Relaxed point defects in TaNCl2 (P63/m)

Each is one defect in a periodic cell, named by the atoms that it adds and removes. Nearby atoms may have rearranged, and its site needn't be the most stable one. Unless it was free, the lattice is the bulk crystal's, which may come from another functional.

N in place of one Ta atom (Cl36N19Ta17, charge -2), loosely relaxed in r2SCAN+rVV10:
72
Lattice="0 0 11.8989 12.854 0 0 6.427 11.1319 0" pbc="T T T"
Cl 4.971 2.526 1.001
Cl 14.622 3.135 0.994
Cl 8.143 3.203 0.972
Ta 3.672 4.409 0.997
Ta 8.459 5.506 0.98
N 10.465 5.594 0.983
Cl 5.925 5.656 1.012
N 15.491 6.324 0.996
Cl 8.108 7.841 0.973
N 13.201 9.994 1.003
Cl 16.133 10.437 0.953
N 13.965 10.88 1.04
Cl 11.033 7.944 2.804
Cl 10.111 10.987 2.823
Ta 15.629 6.628 2.922
N 3.7 4.9 2.962
N 8.768 5.438 2.996
Ta 10.736 5.457 2.955
Cl 13.281 5.55 2.971
Cl 17.42 8.026 3.017
N 6.688 0.772 3.081
Cl 11.097 3.189 3.065
Ta 12.267 10.26 3.145
Cl 14.264 8.711 3.364
Ta 7.069 1.01 4.942
Cl 4.973 2.438 4.904
Ta 8.504 5.794 4.938
Cl 8.126 8.043 4.895
Cl 1.831 3.109 5.004
Cl 8.231 3.208 5.015
Ta 3.591 4.577 4.972
Cl 5.954 5.614 4.957
N 10.465 5.8 4.956
N 15.484 6.255 4.977
N 12.453 10.316 5.021
Cl 9.191 0.162 5.059
N 6.587 0.886 6.942
Cl 11.094 3.242 6.929
N 3.738 4.925 6.945
N 8.751 5.497 6.933
Ta 10.717 5.508 6.93
Ta 15.586 6.669 6.947
Cl 10.944 8.032 6.926
Cl 17.381 8.091 6.942
Cl 14.212 8.761 6.945
Ta 12.029 10.381 6.948
Cl 3.454 0.027 6.958
Cl 13.256 5.6 6.954
Cl 9.21 0.165 8.783
Ta 7.091 1.012 8.943
Cl 1.85 3.104 8.895
Cl 8.239 3.211 8.856
Ta 3.606 4.577 8.915
Cl 5.96 5.612 8.924
Ta 8.512 5.801 8.929
N 10.47 5.806 8.909
N 15.496 6.253 8.915
N 12.462 10.319 8.87
Cl 4.99 2.433 9.007
Cl 8.131 8.05 8.967
Cl 14.293 8.718 10.525
Ta 12.317 10.255 10.75
N 6.755 0.758 10.808
Cl 11.101 3.197 10.796
N 3.714 4.899 10.931
N 8.774 5.445 10.868
Ta 10.745 5.466 10.908
Cl 13.291 5.549 10.908
Cl 17.443 8.011 10.874
Ta 15.646 6.624 10.97
Cl 11.052 7.942 11.061
Cl 10.169 10.99 11.117

N in place of one Ta atom (Cl36N19Ta17, charge +1, atomic moments summing to 0.7 μB), loosely relaxed in r2SCAN+rVV10:
72
Lattice="0 0 11.8989 12.854 0 0 6.427 11.1319 0" pbc="T T T"
Cl 9.329 1.567 0.574
Cl 7.973 3.043 0.642
Cl 14.216 3.11 0.829
Ta 3.285 4.268 0.945
Cl 6.226 5.277 0.928
Cl 4.643 2.414 1.018
N 10.568 5.495 1.027
Ta 8.556 5.738 1.004
N 15.299 6.176 0.953
Cl 8.21 7.964 1.138
N 12.389 10.535 1.319
N 6.514 0.168 2.209
N 7.132 1.131 2.609
Cl 17.319 7.949 2.806
N 3.599 4.779 2.872
N 8.783 5.196 2.949
Ta 15.551 6.518 2.873
Ta 10.734 5.023 2.97
Cl 10.893 7.689 2.966
Cl 14.082 8.608 3.049
Cl 11.07 2.799 3.114
Ta 11.814 9.774 3.146
Cl 13.201 5.399 3.159
Cl 9.794 10.797 3.173
Cl 5.078 2.289 4.664
Cl 9.179 0.045 4.781
Cl 5.959 5.486 4.765
Cl 8.122 7.868 4.846
Ta 3.642 4.521 4.918
N 10.488 5.56 4.92
N 15.544 6.193 4.922
N 12.461 10.45 4.855
Ta 7.09 0.943 5.046
Ta 8.535 5.626 4.953
Cl 1.952 2.999 5.087
Cl 8.283 3.134 5.171
Cl 11.047 8.017 6.669
Cl 17.455 8.058 6.811
N 6.854 0.766 6.91
N 3.826 4.888 6.907
N 8.816 5.49 6.943
Ta 10.804 5.456 6.934
Ta 15.711 6.602 6.913
Cl 14.293 8.784 6.872
Cl 13.339 5.62 6.96
Ta 12.236 10.209 7.025
Cl 10.122 11.061 7.038
Cl 11.178 3.223 7.053
Cl 5.136 2.44 8.796
Cl 9.321 0.125 8.901
Cl 1.981 3.121 8.871
Cl 8.35 3.218 8.933
Ta 3.747 4.562 8.906
Ta 8.595 5.868 8.922
N 10.541 5.868 8.894
N 15.686 6.291 8.906
Cl 8.232 8.106 8.895
N 12.583 10.339 8.942
Ta 7.226 1.018 8.999
Cl 6.043 5.646 9.005
Cl 13.343 5.827 10.52
Cl 11.352 3.349 10.648
N 6.829 0.879 10.853
N 8.864 5.551 10.909
Ta 10.832 5.557 10.925
Ta 15.67 6.588 10.949
Ta 12.368 10.397 10.907
Cl 10.165 11.049 10.922
N 3.709 4.859 10.958
Cl 17.444 8.017 11.071
Cl 11.09 8 11.2
Cl 14.353 9 11.308

N in place of one Ta atom (Cl36N19Ta17, charge -1, atomic moments summing to 0.8 μB), loosely relaxed in r2SCAN+rVV10:
72
Lattice="0 0 11.8989 12.854 0 0 6.427 11.1319 0" pbc="T T T"
Cl 8.09 7.893 0.788
Cl 8.017 3.2 0.891
Ta 8.275 5.498 0.878
N 10.302 5.61 0.878
Cl 14.492 3.069 0.992
Ta 3.511 4.356 1.017
Cl 5.813 5.722 0.97
N 15.341 6.219 1.01
Cl 4.899 2.543 1.089
N 9.302 0.082 1.178
N 10.325 0.516 1.18
Cl 6.582 10.149 1.182
Cl 10.931 7.971 2.544
Ta 10.576 5.459 2.841
Cl 10.974 3.215 2.938
N 8.615 5.448 2.887
Ta 15.481 6.553 2.933
N 3.596 4.862 2.974
Cl 13.143 5.576 3.035
Cl 17.209 8.04 2.984
Cl 14.126 8.805 2.982
Cl 9.949 10.979 3.034
N 6.628 0.587 3.06
Ta 12.083 10.141 3.272
Cl 8.1 3.161 4.839
Ta 8.361 5.823 4.833
N 10.319 5.843 4.837
Cl 7.987 8.064 4.791
Ta 6.985 0.962 4.908
Cl 4.884 2.386 4.95
Cl 5.826 5.598 4.943
Cl 14.58 3.065 4.99
Ta 3.484 4.522 4.981
N 15.367 6.213 4.977
Cl 9.095 0.094 5.062
N 12.343 10.278 5.091
Cl 10.979 3.238 6.751
N 8.605 5.457 6.809
Ta 10.581 5.496 6.815
N 3.619 4.879 6.947
Cl 13.138 5.569 6.94
Ta 15.453 6.625 6.945
Cl 10.838 7.992 6.878
Cl 17.243 8.045 6.934
N 6.572 0.825 7.006
Cl 14.107 8.741 7.006
Ta 11.986 10.369 7.049
Cl 3.418 0.018 7.062
Cl 8.139 3.154 8.754
Ta 8.353 5.747 8.797
N 10.305 5.723 8.792
Cl 7.977 7.994 8.814
Cl 9.144 0.089 8.934
Cl 14.596 3.055 8.89
Ta 3.496 4.519 8.896
Cl 5.817 5.582 8.931
N 15.377 6.208 8.924
N 12.403 10.276 8.987
Ta 7.034 0.971 9.057
Cl 4.906 2.389 9.131
Cl 11.026 3.205 10.74
N 8.606 5.418 10.767
Ta 10.555 5.453 10.806
Cl 13.169 5.607 10.841
Cl 10.868 7.902 10.766
Ta 12.22 10.229 10.848
N 6.73 0.692 10.938
N 3.601 4.862 10.937
Cl 17.082 8.128 10.872
Ta 15.473 6.508 10.969
Cl 10.121 10.932 11.464
Cl 13.957 8.845 11.641

N in place of one Ta atom (Cl36N19Ta17, charge -3, atomic moments summing to 0.7 μB), loosely relaxed in r2SCAN+rVV10:
72
Lattice="0 0 11.8989 12.854 0 0 6.427 11.1319 0" pbc="T T T"
Cl 15.504 10.836 0.705
N 12.938 9.856 0.779
Cl 4.98 2.554 0.973
Cl 14.631 3.085 0.961
Cl 8.108 3.228 1.012
Ta 3.656 4.402 0.965
Ta 8.436 5.523 1.013
N 10.439 5.582 1
Cl 5.887 5.694 0.972
N 15.405 6.321 0.97
Cl 8.094 7.861 1.021
N 14.046 9.843 1.359
Cl 10.469 10.97 2.629
Cl 11.083 7.875 2.845
N 3.685 4.902 2.928
Ta 15.554 6.591 2.883
Cl 17.257 8.13 2.861
Ta 12.688 10.307 2.937
N 7.047 0.837 3.028
Cl 13.296 5.407 2.971
N 8.755 5.469 3.014
Ta 10.723 5.497 2.974
Cl 11.056 3.199 3.101
Cl 14.125 8.422 3.817
Cl 5.081 2.459 4.778
Ta 7.181 1.037 4.925
Cl 5.948 5.702 4.861
Cl 8.155 8.092 4.918
Cl 1.92 3.07 5.016
Ta 3.663 4.57 4.963
Ta 8.519 5.826 4.963
N 10.467 5.812 4.977
N 15.534 6.219 4.979
N 12.595 10.44 4.956
Cl 8.259 3.314 5.103
Cl 9.343 0.248 5.2
Cl 3.58 0.043 6.838
N 3.798 4.915 6.939
Cl 13.284 5.627 6.883
Ta 15.63 6.655 6.926
Cl 17.429 8.077 6.935
Ta 12.189 10.442 6.895
N 6.703 0.943 6.975
Cl 11.118 3.308 6.974
N 8.75 5.571 6.954
Ta 10.725 5.581 6.963
Cl 11.012 8.044 6.969
Cl 14.302 8.793 7.021
Cl 1.835 3.102 8.848
Cl 8.209 3.271 8.848
Ta 3.603 4.568 8.914
Ta 8.489 5.787 8.943
N 10.45 5.8 8.938
N 15.48 6.233 8.888
N 12.497 10.369 8.889
Cl 9.234 0.216 8.997
Ta 7.064 0.976 9.031
Cl 4.983 2.456 8.971
Cl 5.93 5.662 9.001
Cl 8.109 8.051 8.989
Cl 14.167 8.587 10.397
Cl 11.031 3.169 10.822
Ta 12.155 10.314 10.825
N 6.634 0.794 10.891
N 3.667 4.91 10.92
N 8.738 5.452 10.898
Ta 10.697 5.454 10.934
Cl 13.247 5.474 10.885
Ta 15.548 6.636 10.943
Cl 17.323 8.081 10.939
Cl 10.965 7.923 11.047
Cl 9.984 11.045 10.986

Ta in place of one Cl atom (Cl35N18Ta19, charge +2), loosely relaxed in r2SCAN+rVV10:
72
Lattice="0 0 11.8989 12.854 0 0 6.427 11.1319 0" pbc="T T T"
Ta 5.01 1.087 0.054
Cl 2.686 2.614 0.577
Ta 3.698 4.704 0.85
Cl 6.049 4.655 0.815
Cl 16.023 10.849 0.824
N 15.563 6.346 0.872
Cl 7.81 7.646 0.914
N 12.578 10.545 0.865
N 10.524 5.641 1.016
Ta 7.63 0.853 1.064
Ta 8.62 5.533 1.062
Cl 8.699 2.997 1.481
Cl 3.929 0.395 2.477
Cl 13.335 5.799 2.761
Cl 17.461 8.103 2.829
N 3.753 4.955 2.855
Ta 15.688 6.681 2.891
Cl 10.963 8.204 2.863
N 7.011 0.878 3.015
Ta 12.408 10.389 3.007
N 8.835 5.52 3.06
Ta 10.801 5.644 3.096
Cl 14.32 8.908 3.119
Cl 11.327 3.44 3.322
Cl 1.867 3.188 4.799
N 15.546 6.337 4.845
Ta 3.658 4.578 4.871
Cl 5.97 5.673 4.863
Cl 5 2.479 4.97
Cl 8.237 3.276 5.02
Ta 8.509 5.885 5.034
N 10.487 5.978 5.031
N 12.386 10.569 5.024
Ta 7.128 1.057 5.107
Cl 8.101 8.109 5.051
Cl 9.231 0.206 5.258
Cl 13.271 5.707 6.687
N 3.695 4.982 6.833
Ta 15.572 6.719 6.802
Cl 11.167 3.32 6.879
Cl 17.343 8.133 6.892
Cl 3.571 0.007 7.05
N 8.789 5.518 6.988
Ta 10.753 5.557 7.004
Cl 14.19 8.867 7.02
Ta 12.14 10.36 7.029
N 6.71 0.897 7.152
Cl 10.956 8.07 7.277
Cl 8.238 3.112 8.656
Cl 14.62 3.13 8.678
Ta 3.497 4.593 8.776
Cl 5.895 5.314 8.763
N 15.386 6.271 8.805
Ta 8.491 5.55 9.002
N 10.465 5.609 9.014
Ta 6.968 0.967 9.193
Cl 7.946 7.753 9.161
N 12.408 10.418 9.159
Cl 9.06 0.074 9.265
Cl 4.709 2.2 9.529
Cl 17.363 8.118 10.665
N 3.724 4.982 10.767
Ta 15.614 6.681 10.756
Cl 11.147 2.918 10.89
Ta 10.763 5.146 10.934
Cl 13.266 5.441 10.941
N 8.792 5.108 10.97
Cl 10.755 7.801 10.996
Cl 14.116 8.645 10.996
Ta 11.965 9.802 10.954
Cl 9.669 10.649 11.141
N 6.819 1.505 11.264

Ta in place of one Cl atom (Cl35N18Ta19, charge +4), loosely relaxed in r2SCAN+rVV10:
72
Lattice="0 0 11.8989 12.854 0 0 6.427 11.1319 0" pbc="T T T"
Cl 9.069 1.307 0.991
Ta 6.499 1.625 0.993
Cl 4.18 2.164 0.998
Cl 14.034 3.265 0.986
Cl 6.852 4.077 0.989
Ta 3.085 4.459 0.992
N 10.675 5.749 0.988
Ta 8.734 5.812 0.988
N 15.274 6.28 0.992
Cl 7.994 7.928 0.99
N 12.201 10.476 0.99
Ta 14.144 10.498 0.989
N 6.705 0.79 2.821
N 3.724 4.879 2.843
Cl 4.66 8.037 2.788
Cl 14.38 8.976 2.809
N 8.922 5.377 2.938
Ta 15.75 6.623 2.948
Cl 11.044 8.176 2.911
Cl 11.273 3.119 3.033
Ta 10.888 5.326 2.996
Ta 11.766 10.408 3.075
Cl 3.291 0.118 3.32
Cl 13.302 5.869 3.303
Cl 6.057 5.595 4.827
Cl 9.245 0.083 4.864
Ta 7.156 0.95 4.947
Cl 5.122 2.441 4.948
Cl 8.345 3.15 4.941
N 10.586 5.726 4.942
N 15.716 6.329 4.931
Cl 8.232 7.954 4.929
N 12.463 10.433 4.914
Cl 1.981 3.17 4.992
Ta 3.759 4.578 4.975
Ta 8.614 5.726 4.955
Cl 3.674 0.006 6.939
N 6.867 0.778 6.941
Cl 11.248 3.204 6.938
N 3.826 4.932 6.943
N 8.887 5.448 6.937
Ta 10.876 5.426 6.937
Cl 13.401 5.655 6.937
Ta 15.732 6.703 6.943
Cl 11.068 8.039 6.94
Cl 17.499 8.108 6.942
Cl 14.319 8.815 6.946
Ta 12.172 10.239 6.941
Ta 7.154 0.953 8.94
Cl 5.12 2.441 8.924
Cl 1.979 3.172 8.892
Cl 8.343 3.153 8.925
Ta 3.757 4.579 8.91
Ta 8.613 5.727 8.919
N 10.585 5.727 8.932
Cl 8.229 7.955 8.94
Cl 9.243 0.088 9.023
N 15.715 6.33 8.953
N 12.46 10.436 8.969
Cl 6.056 5.594 9.065
Cl 3.289 0.129 10.566
Cl 13.3 5.873 10.577
Cl 11.27 3.119 10.839
Ta 11.761 10.412 10.807
Ta 10.886 5.327 10.878
N 8.921 5.38 10.936
Ta 15.75 6.624 10.939
N 3.724 4.879 11.041
Cl 11.037 8.18 10.965
N 6.704 0.794 11.059
Cl 4.658 8.039 11.099
Cl 14.378 8.977 11.068

Ta in place of one Cl atom (Cl35N18Ta19, charge +6), loosely relaxed in r2SCAN+rVV10:
72
Lattice="0 0 11.8989 12.854 0 0 6.427 11.1319 0" pbc="T T T"
Ta 4.841 1.019 0.45
Cl 8.427 2.763 0.784
Cl 1.769 2.615 0.872
Ta 3.139 4.425 1.017
N 10.644 5.957 0.972
Ta 8.766 6.137 0.973
N 15.199 6.17 1.008
Cl 8.118 8.291 0.967
N 12.38 10.488 0.976
Ta 7.736 0.626 1.099
Cl 5.377 3.206 1.132
Cl 16.16 10.761 1.129
Cl 3.844 0.408 2.588
Cl 17.415 7.964 2.826
N 7.118 0.701 2.909
Cl 11.09 3.133 2.909
N 3.651 4.841 2.903
N 8.79 5.508 2.864
Ta 10.788 5.346 2.989
Ta 15.648 6.576 2.991
Cl 10.93 8.297 3.068
Cl 14.27 8.804 3.097
Ta 12.345 10.145 3.114
Cl 13.189 5.7 3.224
Cl 5.125 2.427 4.861
Cl 8.324 3.203 4.915
Cl 5.996 5.603 4.9
N 10.459 5.75 4.907
Ta 8.478 5.872 4.919
Cl 8.138 8.085 4.919
Ta 7.281 1.068 5.006
Ta 3.667 4.511 4.994
N 15.587 6.256 4.954
N 12.445 10.569 4.984
Cl 9.303 0.097 5.115
Cl 1.929 3.079 5.051
Cl 11.089 3.264 6.931
Ta 10.743 5.479 6.92
N 8.765 5.586 6.921
Cl 13.278 5.701 6.944
Ta 15.628 6.669 6.947
Cl 10.995 8.126 6.944
Cl 17.357 8.108 6.926
Cl 3.666 0.066 7.001
N 6.896 0.863 6.992
N 3.748 4.926 6.956
Cl 14.228 8.873 7.034
Ta 12.149 10.277 6.965
Ta 7.104 1.132 8.88
Cl 4.994 2.431 8.943
Cl 1.872 3.153 8.902
Cl 8.236 3.278 8.92
Ta 3.649 4.559 8.901
N 10.458 5.744 8.942
Ta 8.474 5.841 8.921
Cl 8.11 8.064 8.926
Cl 5.967 5.627 9.029
N 15.6 6.296 8.974
N 12.495 10.543 9.019
Cl 9.171 0.276 9.226
Cl 13.191 5.81 10.667
Cl 10.89 8.232 10.748
Cl 3.433 0.1 10.833
Ta 12.406 9.919 10.82
Cl 11.158 3.121 10.864
Ta 10.79 5.319 10.85
Cl 14.43 8.92 10.904
N 3.69 4.846 11.037
N 8.804 5.495 10.985
Ta 15.691 6.568 10.953
Cl 17.449 7.971 11.143
N 6.428 0.937 11.191

Ta in place of one Cl atom (Cl35N18Ta19, charge -2, atomic moments summing to 1.4 μB), loosely relaxed in r2SCAN+rVV10:
72
Lattice="0 0 11.8989 12.854 0 0 6.427 11.1319 0" pbc="T T T"
Cl 2.482 2.711 0.632
Cl 5.989 5.068 0.802
Ta 3.635 4.783 0.903
N 15.427 6.446 0.878
Cl 16.179 11.06 0.95
Ta 7.531 0.527 1.047
Ta 8.605 5.545 1.036
N 10.52 5.677 1.022
Cl 7.924 7.748 0.998
N 12.931 10.007 0.99
Cl 8.424 3.087 1.14
Cl 4.105 0.376 2.268
Cl 13.294 5.667 2.827
Cl 4.672 7.963 2.833
N 7.063 0.829 2.942
N 3.78 4.694 2.883
Ta 15.726 6.55 2.906
Cl 10.967 8.108 2.925
N 8.813 5.459 3.038
Ta 10.776 5.568 3.072
Ta 12.558 10.196 3.055
Cl 11.188 3.307 3.178
Cl 14.421 8.775 3.443
Cl 5.007 2.386 4.904
Cl 1.817 3.14 4.919
Ta 3.576 4.614 4.864
Cl 5.944 5.609 4.884
N 15.43 6.335 4.903
Ta 6.983 0.902 5.007
Cl 8.23 3.26 5.035
Ta 8.485 5.717 5.018
N 10.47 5.85 5.017
Cl 8.064 7.979 5.004
N 12.206 10.359 5.018
Cl 9.169 0.208 5.27
Cl 13.24 5.65 6.818
Ta 15.624 6.655 6.83
N 3.769 4.937 6.9
Cl 17.351 8.155 6.867
Cl 11.11 3.293 6.979
N 8.771 5.498 7.001
Ta 10.741 5.569 7.005
Cl 14.14 8.831 7.03
Ta 12.176 10.373 7
Cl 3.572 0.033 7.147
N 6.699 0.971 7.119
Cl 10.909 8.051 7.125
Cl 14.612 3.089 8.791
Ta 3.458 4.625 8.844
Cl 5.946 5.521 8.827
N 15.366 6.298 8.836
Cl 8.216 3.208 8.935
Ta 8.472 5.684 8.993
N 10.465 5.748 8.993
Cl 9.206 0.127 9.079
Ta 7.048 0.894 9.052
Cl 8.053 7.938 9.091
N 12.432 10.419 9.13
Cl 4.879 2.352 9.435
Cl 14.241 8.687 10.606
N 3.744 4.971 10.777
Ta 15.668 6.743 10.826
Cl 17.513 8.094 10.816
Cl 11.085 3.099 10.865
N 8.793 5.337 10.944
Ta 10.784 5.37 10.919
Cl 13.247 5.467 10.945
Cl 10.949 7.959 11.018
Ta 12.031 10.186 11.095
Cl 9.667 10.827 11.062
N 6.682 1.026 11.181
Ta 4.774 1.452 11.85

Ta in place of one Cl atom (Cl35N18Ta19, charge +3, atomic moments summing to 0.7 μB), loosely relaxed in r2SCAN+rVV10:
72
Lattice="0 0 11.8989 12.854 0 0 6.427 11.1319 0" pbc="T T T"
Cl 9.021 1.38 0.995
Ta 6.43 1.605 0.995
Cl 4.106 2.155 0.996
Cl 13.996 3.287 0.985
Cl 6.792 4.098 0.991
Ta 3.07 4.446 0.99
Ta 8.695 5.802 0.988
N 10.642 5.764 0.988
N 15.26 6.276 0.99
Cl 7.953 7.916 0.989
Ta 14.14 10.531 0.995
N 12.129 10.578 0.995
N 6.804 0.77 2.819
N 3.71 4.871 2.839
Cl 17.491 8.036 2.779
Cl 14.335 8.932 2.803
N 8.899 5.383 2.937
Ta 15.728 6.615 2.944
Cl 11.031 8.142 2.903
Cl 11.258 3.158 3.027
Ta 10.865 5.37 2.99
Ta 11.838 10.381 3.039
Cl 3.35 0.081 3.319
Cl 13.304 5.835 3.318
Cl 6.042 5.606 4.813
Cl 9.288 0.075 4.884
Ta 7.18 0.922 4.92
Cl 5.143 2.447 4.905
N 10.568 5.75 4.94
N 15.717 6.315 4.931
Cl 8.209 7.952 4.926
N 12.514 10.427 4.923
Cl 1.985 3.151 4.989
Cl 8.361 3.175 4.954
Ta 3.763 4.564 4.969
Ta 8.601 5.718 4.956
Cl 3.708 0.025 6.943
N 6.916 0.809 6.942
Cl 11.253 3.255 6.938
N 3.829 4.912 6.939
N 8.877 5.468 6.937
Ta 10.866 5.485 6.937
Cl 13.411 5.65 6.934
Ta 15.733 6.691 6.939
Cl 11.08 8.04 6.94
Cl 17.518 8.081 6.938
Ta 12.226 10.291 6.943
Cl 14.35 8.801 6.95
Cl 1.984 3.151 8.887
Cl 8.359 3.176 8.913
Ta 3.761 4.565 8.908
Ta 8.599 5.718 8.917
N 10.567 5.75 8.935
N 15.716 6.315 8.946
Cl 8.205 7.952 8.944
Cl 9.286 0.079 9.006
Ta 7.176 0.925 8.971
Cl 5.14 2.446 8.978
N 12.512 10.429 8.962
Cl 6.041 5.604 9.072
Cl 3.354 0.081 10.57
Cl 13.304 5.837 10.557
Cl 11.255 3.159 10.847
Ta 11.842 10.379 10.848
N 8.898 5.386 10.938
Ta 10.863 5.371 10.884
Ta 15.725 6.614 10.936
N 3.709 4.87 11.041
Cl 11.028 8.14 10.974
N 6.804 0.771 11.068
Cl 17.485 8.038 11.098
Cl 14.33 8.934 11.085

Ta in place of one Cl atom (Cl35N18Ta19, charge +5, atomic moments summing to 0.8 μB), loosely relaxed in r2SCAN+rVV10:
72
Lattice="0 0 11.8989 12.854 0 0 6.427 11.1319 0" pbc="T T T"
Cl 9.074 1.177 0.99
Ta 6.462 1.647 0.992
Cl 4.174 2.147 0.997
Cl 14.02 3.236 0.987
Cl 6.862 4.043 0.986
Ta 3.053 4.454 0.991
N 10.699 5.744 0.988
Ta 8.769 5.831 0.989
N 15.27 6.274 0.992
Cl 8.047 7.95 0.99
Ta 14.119 10.398 0.989
N 12.21 10.497 0.99
N 6.683 0.814 2.792
N 3.72 4.861 2.837
Cl 4.674 8.023 2.783
Cl 14.399 8.979 2.819
N 8.932 5.37 2.935
Cl 11.068 8.233 2.879
Cl 11.255 3.068 3.036
Ta 10.899 5.274 3.003
Ta 15.774 6.61 2.953
Ta 11.713 10.446 3.111
Cl 13.288 5.884 3.297
Cl 3.242 0.151 3.353
Cl 9.237 0.079 4.834
Cl 6.071 5.59 4.832
N 10.597 5.712 4.938
N 15.722 6.326 4.93
Cl 8.255 7.97 4.917
N 12.434 10.477 4.916
Ta 7.173 0.983 4.971
Cl 5.124 2.443 4.952
Cl 8.346 3.145 4.954
Cl 1.982 3.172 5.007
Ta 3.761 4.57 4.983
Ta 8.621 5.748 4.951
Cl 3.672 0.027 6.939
N 6.896 0.779 6.941
Cl 11.24 3.186 6.938
N 3.828 4.936 6.942
Ta 10.883 5.404 6.938
N 8.895 5.465 6.938
Cl 13.395 5.668 6.937
Ta 15.734 6.709 6.942
Cl 11.07 8.06 6.94
Cl 17.491 8.116 6.941
Cl 14.309 8.829 6.947
Ta 12.152 10.229 6.94
Ta 7.17 0.986 8.915
Cl 5.122 2.444 8.917
Cl 8.344 3.148 8.915
Cl 1.979 3.174 8.879
Ta 3.76 4.571 8.902
Ta 8.62 5.749 8.924
N 10.597 5.714 8.938
N 15.72 6.327 8.953
Cl 8.252 7.972 8.954
N 12.431 10.48 8.966
Cl 9.236 0.084 9.054
Cl 6.071 5.589 9.061
Cl 3.242 0.162 10.532
Cl 13.287 5.887 10.584
Cl 11.253 3.069 10.837
Ta 11.709 10.448 10.77
Ta 10.898 5.275 10.872
N 8.932 5.373 10.941
Ta 15.773 6.61 10.932
N 3.721 4.861 11.047
Cl 11.061 8.236 10.997
N 6.68 0.818 11.087
Cl 4.671 8.026 11.102
Cl 14.395 8.977 11.06

Ta in place of one N atom (Cl36N17Ta19, charge +2), loosely relaxed in r2SCAN+rVV10:
72
Lattice="0 0 11.8989 12.854 0 0 6.427 11.1319 0" pbc="T T T"
Ta 7.131 0.926 0.992
Cl 5.027 2.377 0.995
Cl 1.871 3.038 0.998
Cl 8.469 2.98 0.991
Ta 3.67 4.413 0.997
Cl 6.039 5.462 0.997
Ta 8.538 5.646 0.988
N 10.517 5.622 0.99
N 15.537 6.179 0.997
Cl 8.159 7.879 0.99
Ta 13.999 9.411 0.989
Cl 15.756 10.97 0.983
Cl 11.063 8.03 2.75
Cl 9.907 11.125 2.836
N 6.645 0.808 2.941
Cl 17.341 8.068 2.892
N 3.801 4.821 2.981
N 8.811 5.351 2.977
Ta 10.769 5.355 2.985
Cl 13.33 5.593 2.968
Ta 15.7 6.479 2.977
Cl 11.191 3.136 3.09
Ta 11.999 10.301 3.078
Cl 14.178 8.742 3.264
Cl 9.183 0.088 4.869
Ta 7.077 0.969 4.941
Ta 8.527 5.758 4.95
N 10.507 5.769 4.942
Cl 8.173 7.994 4.867
Cl 4.998 2.389 5.015
Cl 1.87 3.092 5.014
Cl 8.253 3.148 5.002
Ta 3.659 4.486 5.011
Cl 6.003 5.587 4.958
N 15.551 6.215 4.965
N 12.408 10.401 4.951
N 6.788 0.771 6.941
Cl 11.155 3.23 6.935
N 3.79 4.913 6.946
N 8.803 5.471 6.937
Ta 10.775 5.469 6.937
Cl 13.315 5.616 6.945
Ta 15.635 6.634 6.946
Cl 10.989 8.019 6.94
Cl 17.379 8.085 6.946
Cl 14.24 8.789 6.946
Ta 12.132 10.257 6.939
Cl 10.01 11.093 6.936
Ta 7.073 0.969 8.944
Cl 4.996 2.387 8.852
Cl 1.869 3.094 8.883
Cl 8.252 3.148 8.875
Ta 3.659 4.488 8.882
Cl 6.002 5.585 8.941
Ta 8.527 5.755 8.924
N 10.507 5.765 8.932
N 15.552 6.218 8.927
N 12.403 10.403 8.931
Cl 9.178 0.089 9.016
Cl 8.172 7.991 9
Cl 14.169 8.734 10.615
Cl 11.19 3.138 10.788
Ta 11.994 10.302 10.803
N 6.638 0.81 10.941
N 3.801 4.822 10.912
N 8.81 5.356 10.9
Ta 10.768 5.359 10.893
Cl 13.33 5.591 10.925
Ta 15.698 6.479 10.917
Cl 17.336 8.072 11.005
Cl 11.05 8.029 11.105
Cl 9.905 11.13 11.05

Ta in place of one N atom (Cl36N17Ta19, charge +4), loosely relaxed in r2SCAN+rVV10:
72
Lattice="0 0 11.8989 12.854 0 0 6.427 11.1319 0" pbc="T T T"
Cl 13.937 8.594 0.344
Cl 8.091 8.096 0.637
Cl 2.116 2.882 0.711
Ta 8.481 5.875 0.742
Cl 8.435 3.274 0.757
Ta 3.763 4.429 0.822
N 10.448 5.79 0.794
N 15.536 6.068 0.825
Cl 5.986 5.682 0.933
Cl 9.596 0.333 1.073
Ta 7.302 1.218 1.179
Cl 5.239 2.479 1.564
Cl 10.883 8.146 2.331
Ta 14.568 10.028 2.275
Cl 16.645 8.434 2.559
Cl 13.301 5.326 2.661
N 6.488 0.208 2.789
Ta 10.631 5.447 2.785
N 8.713 5.544 2.801
Ta 15.438 6.346 2.804
Cl 11.003 3.22 2.873
N 3.75 4.843 2.852
Cl 9.714 11.093 3.448
Ta 11.72 10.061 3.53
Cl 13.612 8.324 3.766
Cl 8.126 2.84 4.541
Cl 15.422 10.894 4.495
Cl 6.049 5.483 4.717
N 10.477 5.916 4.74
Cl 1.908 3.032 4.841
Ta 8.491 5.991 4.78
N 15.505 6.162 4.84
Ta 3.634 4.492 4.853
Cl 8.132 8.198 4.871
Cl 4.971 2.246 5.249
Ta 6.934 0.933 5.324
N 12.254 10.414 5.326
Cl 11.093 3.17 6.599
N 8.766 5.424 6.678
Ta 10.748 5.39 6.704
N 3.839 4.864 6.802
Cl 13.292 5.574 6.779
Ta 15.648 6.56 6.835
Cl 17.372 8.022 6.758
Cl 11.064 8.028 6.871
N 6.925 0.716 7.195
Cl 14.293 8.755 7.206
Ta 12.19 10.13 7.348
Cl 10.122 11.016 7.561
Cl 1.992 2.963 8.71
Ta 3.738 4.394 8.73
Cl 6.031 5.549 8.709
N 10.475 5.685 8.682
Ta 8.501 5.755 8.687
Cl 8.165 7.986 8.679
Cl 8.358 3.113 8.779
N 15.557 6.084 8.776
Cl 5.147 2.343 9.2
Cl 9.387 0.082 9.309
Ta 7.301 0.947 9.264
N 12.684 10.343 9.304
Cl 11.134 8.026 10.56
Cl 11.225 3.295 10.744
N 8.775 5.518 10.692
Ta 10.744 5.509 10.692
Cl 13.364 5.665 10.7
Ta 15.69 6.417 10.733
Cl 17.055 8.223 10.735
N 3.916 4.836 10.758
N 6.855 0.866 11.23
Ta 12.422 10.186 11.21
Cl 10.383 10.9 11.836
